Relaxed structures: R-3m GaGeTe(0001) on F-43m InP(111)A

4 cells of GaGeTe(0001) on 4 of InP(111)A, with [11-20] along [10-1]; the film is strained by +2.7% and +2.7% in the plane and −1.2% along its normal. The learned potential PET-MAD placed the film on the substrate, for up to three pairs of terminations. DFT then relaxed up to 6 Å on each side of the interface, with the rest of the substrate held and the rest of the film rigid, and the same atoms of each slab alone.

The interface (16 Ga, 16 Ge, 28 In, 28 P and 16 Te atoms), relaxed in r2SCAN+rVV10:
104
Lattice="8.3241 0 0 4.162 7.2089 0 0 0 60.48" pbc="T T F"
In 2.091 1.188 7.898
P 10.403 6.005 8.976
P 4.055 2.339 9.193
P 8.444 2.329 9.185
P 6.247 6.135 9.197
In 6.249 3.601 9.71
In 10.407 3.769 10.119
In 8.472 7.127 10.125
In 12.339 7.119 10.121
P 6.243 3.603 12.405
P 2.084 3.61 12.649
P 4.159 7.205 12.648
P 8.328 7.207 12.65
In 2.081 1.202 13.418
In 6.243 1.202 13.418
In 4.162 4.806 13.418
In 8.324 4.806 13.418
P 2.081 1.202 15.966
P 6.243 1.202 15.966
P 4.162 4.806 15.966
P 8.324 4.806 15.966
In 4.162 2.403 16.816
In 8.324 2.403 16.816
In 6.243 6.007 16.816
In 10.405 6.007 16.816
P 4.162 2.403 19.365
P 8.324 2.403 19.365
P 6.243 6.007 19.365
P 10.405 6.007 19.365
In 0 0 20.214
In 4.162 0 20.214
In 2.081 3.604 20.214
In 6.243 3.604 20.214
P 0 0 22.763
P 4.162 0 22.763
P 2.081 3.604 22.763
P 6.243 3.604 22.763
In 2.081 1.202 23.613
In 6.243 1.202 23.613
In 4.162 4.806 23.613
In 8.324 4.806 23.613
P 2.076 1.199 26.153
P 6.251 1.203 26.153
P 4.167 4.813 26.153
P 8.333 4.811 26.184
In 4.161 2.403 26.965
In 8.324 2.386 27.051
In 6.228 6.017 27.051
In 10.432 6.023 27.055
P 8.318 2.117 29.623
P 4.155 2.399 29.556
P 5.992 6.145 29.623
P 10.69 6.172 29.628
In 6.383 3.686 29.802
In 10.255 3.703 29.802
In 8.334 7.03 29.802
Te 12.482 7.207 32.811
Te 4.16 0.009 33.025
Te 2.087 3.599 33.025
Te 6.235 3.601 33.027
Ga 2.001 1.156 34.168
Ga 6.314 1.159 34.169
Ga 8.323 4.806 34.191
Ga 4.16 4.89 34.169
Ge 2.091 1.208 36.603
Ge 6.262 1.208 36.605
Ge 4.177 4.82 36.605
Ge 8.339 4.815 36.618
Ge 4.181 2.415 37.367
Ge 8.344 2.415 37.367
Ge 6.263 6.019 37.367
Ge 10.425 6.019 37.367
Ga 4.182 2.417 39.8
Ga 8.344 2.417 39.8
Ga 6.263 6.021 39.8
Ga 10.425 6.021 39.8
Te 0.019 0.014 41.013
Te 4.181 0.014 41.013
Te 2.1 3.619 41.013
Te 6.262 3.619 41.013
Te 4.181 2.411 44.556
Te 8.343 2.411 44.556
Te 6.262 6.016 44.556
Te 10.424 6.016 44.556
Ga 0.02 0.009 45.768
Ga 4.182 0.009 45.768
Ga 2.101 3.613 45.768
Ga 6.263 3.613 45.768
Ge 0.019 0.011 48.2
Ge 4.181 0.011 48.2
Ge 2.1 3.616 48.2
Ge 6.262 3.616 48.2
Ge 2.102 1.213 48.966
Ge 6.264 1.213 48.966
Ge 4.183 4.817 48.966
Ge 8.345 4.817 48.966
Ga 2.106 1.211 51.395
Ga 6.268 1.211 51.395
Ga 4.187 4.816 51.395
Ga 8.349 4.816 51.395
Te 4.189 2.413 52.596
Te 8.351 2.413 52.596
Te 6.269 6.017 52.596
Te 10.432 6.017 52.596

The strained slab of R-3m GaGeTe(0001) alone (16 Ga, 16 Ge and 16 Te atoms), relaxed in r2SCAN+rVV10:
48
Lattice="8.3241 0 0 4.162 7.2089 0 0 0 33.6" pbc="T T F"
Te 6.238 3.602 6.988
Te 10.402 3.603 6.988
Te 8.32 7.206 6.986
Te 12.483 7.207 6.987
Ga 2.078 1.202 8.19
Ga 6.238 1.2 8.189
Ga 4.158 4.805 8.191
Ga 8.319 4.805 8.19
Ge 2.073 1.198 10.62
Ge 6.235 1.197 10.618
Ge 4.154 4.802 10.619
Ge 8.317 4.803 10.619
Ge 4.154 2.4 11.386
Ge 8.316 2.4 11.386
Ge 6.235 6.004 11.386
Ge 10.397 6.004 11.386
Ga 4.154 2.402 13.818
Ga 8.316 2.402 13.818
Ga 6.235 6.006 13.818
Ga 10.397 6.006 13.818
Te 6.234 3.604 15.031
Te 10.396 3.604 15.031
Te 8.315 7.208 15.031
Te 12.477 7.208 15.031
Te 4.153 2.396 18.574
Te 8.315 2.396 18.574
Te 6.234 6.001 18.574
Te 10.396 6.001 18.574
Ga 6.235 3.598 19.787
Ga 10.397 3.598 19.787
Ga 8.316 7.203 19.787
Ga 12.478 7.203 19.787
Ge 6.234 3.601 22.219
Ge 10.396 3.601 22.219
Ge 8.316 7.205 22.219
Ge 12.477 7.205 22.219
Ge 2.074 1.198 22.984
Ge 6.236 1.198 22.984
Ge 4.155 4.802 22.984
Ge 8.317 4.802 22.984
Ga 2.078 1.196 25.413
Ga 6.24 1.196 25.413
Ga 4.159 4.801 25.413
Ga 8.322 4.801 25.413
Te 4.16 2.398 26.614
Te 8.323 2.398 26.614
Te 6.242 6.002 26.614
Te 10.404 6.002 26.614

The interface (16 Ga, 16 Ge, 28 In, 28 P and 16 Te atoms), relaxed in r2SCAN+rVV10:
104
Lattice="8.3241 0 0 4.162 7.2089 0 0 0 60.48" pbc="T T F"
P 4.209 2.432 7.587
P 8.28 2.431 7.584
P 6.242 5.951 7.584
In 0.385 0.223 8.685
In 3.786 0.215 8.678
In 2.081 3.165 8.684
In 6.245 3.604 8.66
P 6.245 3.603 11.222
P 10.407 3.626 11.194
P 8.344 7.197 11.194
P 12.468 7.197 11.195
In 6.243 1.217 12.045
In 4.178 4.798 12.045
In 8.311 4.798 12.045
In 2.082 1.201 12.06
P 2.081 1.202 14.601
P 6.243 1.202 14.601
P 4.162 4.806 14.601
P 8.324 4.806 14.601
In 4.162 2.403 15.45
In 8.324 2.403 15.45
In 6.243 6.007 15.45
In 10.405 6.007 15.45
P 4.162 2.403 17.999
P 8.324 2.403 17.999
P 6.243 6.007 17.999
P 10.405 6.007 17.999
In 0 0 18.849
In 4.162 0 18.849
In 2.081 3.604 18.849
In 6.243 3.604 18.849
P 0 0 21.397
P 4.162 0 21.397
P 2.081 3.604 21.397
P 6.243 3.604 21.397
In 2.081 1.202 22.247
In 6.243 1.202 22.247
In 4.162 4.806 22.247
In 8.324 4.806 22.247
P 2.081 1.202 24.796
P 6.243 1.202 24.796
P 4.162 4.806 24.796
P 8.324 4.806 24.796
In 4.162 2.394 25.573
In 6.25 6.011 25.565
In 10.398 6.011 25.573
In 8.323 2.401 25.891
P 4.167 2.412 28.095
P 6.213 5.978 28.083
P 10.425 5.99 28.096
In 8.314 7.191 28.397
P 8.333 2.397 28.686
In 2.281 3.707 29.284
In 6.056 3.699 29.281
In 4.163 6.98 29.281
P 4.172 4.797 30.82
Te 8.345 7.131 33.203
Te 2.049 3.497 33.267
Te 6.303 3.506 33.267
Te 4.184 7.185 33.273
Ga 4.178 2.33 34.431
Ga 6.263 5.931 34.434
Ga 10.43 5.924 34.431
Ga 8.337 2.325 34.549
Ge 4.164 2.315 36.877
Ge 8.325 2.316 36.95
Ge 6.246 5.919 36.88
Ge 10.408 5.919 36.877
Ge 2.078 1.111 37.654
Ge 6.24 1.111 37.654
Ge 4.159 4.715 37.654
Ge 8.321 4.715 37.654
Ga 2.078 1.108 40.087
Ga 6.24 1.108 40.087
Ga 4.159 4.712 40.087
Ga 8.321 4.712 40.087
Te 2.077 3.511 41.3
Te 6.239 3.511 41.3
Te 4.158 7.115 41.3
Te 8.32 7.115 41.3
Te 2.077 1.114 44.842
Te 6.239 1.114 44.842
Te 4.159 4.718 44.842
Te 8.32 4.718 44.842
Ga 2.078 3.516 46.055
Ga 6.24 3.516 46.055
Ga 4.159 7.12 46.055
Ga 8.321 7.12 46.055
Ge 2.078 3.514 48.487
Ge 6.24 3.514 48.487
Ge 4.159 7.118 48.487
Ge 8.321 7.118 48.487
Ge 4.16 2.312 49.253
Ge 8.322 2.312 49.253
Ge 6.241 5.917 49.253
Ge 10.403 5.917 49.253
Ga 4.165 2.314 51.682
Ga 8.327 2.314 51.682
Ga 6.246 5.918 51.682
Ga 10.408 5.918 51.682
Te 2.085 1.112 52.882
Te 6.247 1.112 52.882
Te 4.166 4.717 52.882
Te 8.328 4.717 52.882
